Relaxed structures: Fm-3m LiCl(100) on Pnma NdBO3(101)

4 cells of LiCl(100) on 1 of NdBO3(101), with [001] along [010]; the film is strained by −0.8% and −2.8% in the plane and +1.5% along its normal. The learned potential PET-MAD placed the film on the substrate, for up to three pairs of terminations. DFT then relaxed up to 6 Å on each side of the interface, with the rest of the substrate held and the rest of the film rigid, and the same atoms of each slab alone.

The interface (16 B, 32 Cl, 32 Li, 16 Nd and 48 O atoms), relaxed in r2SCAN+rVV10:
144
Lattice="5.0397 0 0 0 9.882 0 0 0 53.76" pbc="T T F"
O 4.987 9.722 7.447
O 2.561 9.73 7.452
B 3.777 0.336 7.821
Nd 1.255 1.925 7.966
O 2.432 4.036 8.336
O 0.081 4.059 8.304
O 3.784 1.481 8.623
B 1.257 4.675 8.602
Nd 1.258 8.095 8.597
O 3.779 7.421 9.127
O 1.262 5.838 9.355
Nd 3.778 5.14 10.05
B 3.779 8.417 10.062
O 1.262 1.739 10.277
O 2.603 8.977 10.488
O 4.958 8.975 10.487
B 1.262 2.937 10.967
Nd 3.782 1.344 11.056
O 0.081 3.482 11.371
O 2.442 3.475 11.385
O 2.6 6.395 12.183
O 4.957 6.393 12.181
Nd 1.26 8.481 12.543
B 3.779 6.934 12.62
O 0.076 0.837 13.082
O 2.443 0.837 13.082
Nd 1.26 4.672 13.372
O 3.78 8.085 13.386
B 1.26 1.421 13.464
O 3.78 4.05 14.025
O 1.26 2.479 14.329
B 3.78 5.109 14.889
Nd 3.78 1.858 14.981
O 1.26 8.326 14.967
O 2.596 5.692 15.271
O 4.963 5.692 15.271
B 1.26 9.496 15.674
Nd 3.78 7.92 15.772
O 0.076 0.17 16.096
O 2.443 0.17 16.096
O 2.596 3.077 16.912
O 4.963 3.077 16.912
Nd 1.26 5.209 17.235
B 3.78 3.633 17.333
O 0.076 7.437 17.736
O 2.443 7.437 17.736
Nd 1.26 1.39 18.026
O 3.78 4.803 18.04
B 1.26 8.02 18.118
O 3.78 0.768 18.679
O 1.26 9.079 18.983
B 3.78 1.827 19.544
O 1.26 5.044 19.622
Nd 3.78 8.457 19.636
O 2.596 2.41 19.925
O 4.963 2.41 19.925
Nd 3.782 4.657 20.413
B 1.266 6.21 20.351
O 0.086 6.761 20.778
O 2.455 6.751 20.767
O 4.978 9.66 21.508
O 2.609 9.639 21.666
Nd 1.265 1.908 21.866
B 3.816 0.329 21.964
O 2.431 4.145 22.417
O 0.075 4.173 22.366
O 3.839 1.553 22.593
B 1.245 4.726 22.808
Nd 1.249 7.985 22.831
O 3.785 7.28 23.474
O 1.244 5.739 23.727
Nd 3.751 5.044 24.235
O 1.385 1.664 24.263
B 3.787 8.394 24.283
O 4.921 9.144 24.403
O 2.621 8.868 24.823
Nd 3.771 1.301 24.892
B 1.274 2.853 24.981
O 0.017 3.329 25.182
O 2.44 3.405 25.433
Li 2.42 8.465 26.655
Cl 3.223 6.13 26.973
Li 2.793 3.672 27.3
Cl 3.105 1.117 27.706
Cl 0.528 8.558 27.955
Li 0.371 6.111 28.124
Cl 0.559 3.653 28.187
Li 0.587 1.143 28.327
Li 0.595 8.555 30.483
Li 0.59 3.64 30.601
Cl 0.574 6.12 30.59
Cl 0.59 1.136 30.674
Cl 3.103 3.641 30.699
Cl 3.103 8.552 30.679
Li 3.114 1.137 30.786
Li 3.094 6.112 30.865
Li 0.593 1.152 33.259
Cl 3.113 1.152 33.259
Cl 0.593 3.623 33.259
Li 3.113 3.623 33.259
Li 0.593 6.093 33.259
Cl 3.113 6.093 33.259
Cl 0.593 8.564 33.259
Li 3.113 8.564 33.259
Cl 0.593 1.152 35.838
Li 3.113 1.152 35.838
Li 0.593 3.623 35.838
Cl 3.113 3.623 35.838
Cl 0.593 6.093 35.838
Li 3.113 6.093 35.838
Li 0.593 8.564 35.838
Cl 3.113 8.564 35.838
Li 0.593 1.152 38.417
Cl 3.113 1.152 38.417
Cl 0.593 3.623 38.417
Li 3.113 3.623 38.417
Li 0.593 6.093 38.417
Cl 3.113 6.093 38.417
Cl 0.593 8.564 38.417
Li 3.113 8.564 38.417
Cl 0.593 1.152 40.996
Li 3.113 1.152 40.996
Li 0.593 3.623 40.996
Cl 3.113 3.623 40.996
Cl 0.593 6.093 40.996
Li 3.113 6.093 40.996
Li 0.593 8.564 40.996
Cl 3.113 8.564 40.996
Cl 3.113 1.151 43.546
Cl 0.593 3.622 43.546
Cl 3.113 6.092 43.546
Cl 0.593 8.563 43.546
Li 0.602 1.156 43.613
Li 3.121 3.626 43.613
Li 0.602 6.097 43.613
Li 3.121 8.567 43.613
Li 3.116 1.155 45.994
Li 0.596 3.625 45.994
Li 3.116 6.095 45.994
Li 0.596 8.566 45.994
Cl 0.596 1.151 46.177
Cl 3.116 3.622 46.177
Cl 0.596 6.092 46.177
Cl 3.116 8.563 46.177

The strained slab of Fm-3m LiCl(100) alone (32 Cl and 32 Li atoms), relaxed in r2SCAN+rVV10:
64
Lattice="5.0397 0 0 0 9.882 0 0 0 32" pbc="T T F"
Cl 3.085 1.12 6.946
Cl 0.563 3.595 6.949
Cl 0.561 8.53 6.947
Cl 3.082 6.064 6.954
Li 0.542 1.118 7.141
Li 3.083 3.592 7.146
Li 0.558 6.066 7.141
Li 3.079 8.536 7.142
Li 3.083 1.121 9.504
Li 0.561 3.591 9.501
Li 3.08 6.064 9.501
Li 0.56 8.531 9.504
Cl 0.559 1.12 9.581
Cl 3.078 3.59 9.582
Cl 0.559 6.062 9.584
Cl 3.08 8.534 9.584
Li 0.558 1.123 12.136
Cl 3.078 1.123 12.136
Cl 0.558 3.593 12.136
Li 3.078 3.593 12.136
Li 0.558 6.064 12.136
Cl 3.078 6.064 12.136
Cl 0.558 8.534 12.136
Li 3.078 8.534 12.136
Cl 0.558 1.123 14.715
Li 3.078 1.123 14.715
Li 0.558 3.593 14.715
Cl 3.078 3.593 14.715
Cl 0.558 6.064 14.715
Li 3.078 6.064 14.715
Li 0.558 8.534 14.715
Cl 3.078 8.534 14.715
Li 0.558 1.123 17.294
Cl 3.078 1.123 17.294
Cl 0.558 3.593 17.294
Li 3.078 3.593 17.294
Li 0.558 6.064 17.294
Cl 3.078 6.064 17.294
Cl 0.558 8.534 17.294
Li 3.078 8.534 17.294
Cl 0.558 1.123 19.873
Li 3.078 1.123 19.873
Li 0.558 3.593 19.873
Cl 3.078 3.593 19.873
Cl 0.558 6.064 19.873
Li 3.078 6.064 19.873
Li 0.558 8.534 19.873
Cl 3.078 8.534 19.873
Cl 3.078 1.121 22.423
Cl 0.558 3.592 22.423
Cl 3.078 6.062 22.423
Cl 0.558 8.533 22.423
Li 0.567 1.126 22.49
Li 3.087 3.596 22.49
Li 0.567 6.067 22.49
Li 3.087 8.537 22.49
Li 3.081 1.125 24.871
Li 0.561 3.595 24.871
Li 3.081 6.066 24.871
Li 0.561 8.536 24.871
Cl 0.561 1.121 25.054
Cl 3.081 3.592 25.054
Cl 0.561 6.062 25.054
Cl 3.081 8.533 25.054
